Relaxed point defects in Sr2Fe2OSe2F2 (I4/mmm)

Each is one defect in a periodic cell, named by the atoms that it adds and removes. Nearby atoms may have rearranged, and its site needn't be the most stable one. Unless it was free, the lattice is the bulk crystal's, which may come from another functional.

One interstitial Br atom (BrF16Fe16O8Se16Sr16, net moment 1 μB), relaxed in r2SCAN with the lattice free:
73
Lattice="-6.1156 2.0342 9.5423 -8.1438 -8.2185 0.0247 -12.2229 -12.377 19.1281" pbc="T T T"
O -4.111 -3.959 0.448
Se -2.009 -1.9 1.847
Se -6.198 -6.136 1.879
Sr -4.088 -4.041 3.218
Sr -8.148 -8.207 3.345
F -10.207 -8.226 4.746
F -8.157 -6.165 4.693
F -6.113 -4.076 4.734
F -3.992 -1.996 4.66
Sr -6.007 -1.937 5.93
Sr -10.272 -6.21 6.048
Sr -10.183 -10.235 6.237
Se -12.319 -12.297 7.799
Se -12.251 -8.188 7.777
Se -8.158 -8.244 7.829
Se -8.124 -5.099 7.758
Se -8.185 -2.762 7.772
Fe -14.285 -12.313 9.647
O -10.204 -10.258 9.615
Fe -12.236 -10.25 9.639
Fe -10.221 -8.198 9.644
Fe -12.231 -5.974 9.574
Fe -14.131 -8.174 9.719
Fe -10.364 -4.09 9.709
Fe -8.173 -6.282 9.842
O -14.203 -10.181 9.892
O -10.224 -6.213 9.909
Fe -8.171 -1.94 10.012
Se -12.199 -12.287 11.405
Se -8.148 -4.092 11.381
Se -12.234 -8.202 11.455
Sr -10.222 -6.154 12.716
Sr -14.247 -14.306 12.812
Sr -10.228 -10.262 12.842
Sr -14.233 -10.226 12.895
F -16.33 -14.268 14.231
F -10.3 -8.193 14.239
F -10.163 -4.073 14.169
F -14.255 -12.259 14.31
F -16.317 -10.205 14.295
F -12.211 -6.201 14.284
F -12.218 -10.23 14.376
F -14.267 -8.196 14.366
Sr -16.414 -16.319 15.481
Sr -12.125 -4.174 15.554
Sr -16.344 -12.221 15.657
Sr -12.209 -12.239 15.758
Sr -12.245 -8.19 15.8
Br -14.322 -14.098 17.055
Se -14.285 -10.261 17.317
Se -18.287 -14.373 17.358
Fe -20.216 -18.49 19.105
O -12.272 -12.382 19.072
Fe -16.332 -10.268 19.12
Fe -14.258 -8.255 19.135
Fe -18.335 -16.602 19.208
O -20.388 -16.407 19.184
Fe -20.337 -14.396 19.214
Fe -18.353 -12.302 19.172
O -16.296 -12.337 19.184
Fe -14.256 -12.214 19.188
Fe -16.448 -14.374 19.323
O -20.32 -12.377 19.428
Se -14.268 -10.272 20.939
Se -14.275 -6.246 21.023
Se -18.366 -14.356 21.056
Sr -20.39 -16.451 22.434
Sr -16.309 -12.295 22.364
F -20.376 -14.318 23.778
F -18.327 -12.234 23.846
F -16.355 -10.261 23.823
F -22.427 -16.46 23.887
Se -24.339 -16.429 26.906
